Relaxed crystal structures

AlSiO3 (P-31m), relaxed in r2SCAN:
{"group": "P-31m", "cell": {"a": 4.601, "c": 6.157}, "sites": [["Al", "2e", 0, 0, 0.2925], ["Si", "2c", "1/3", "2/3", 0], ["O", "6k", 0.357, 0, 0.1584]]}

InGeO3 (P-31m), relaxed in HSEsol:
{"group": "P-31m", "cell": {"a": 4.946, "c": 6.763}, "sites": [["In", "2e", 0, 0, 0.3002], ["Ge", "2c", "1/3", "2/3", 0], ["O", "6k", 0.3709, 0, 0.1528]]}
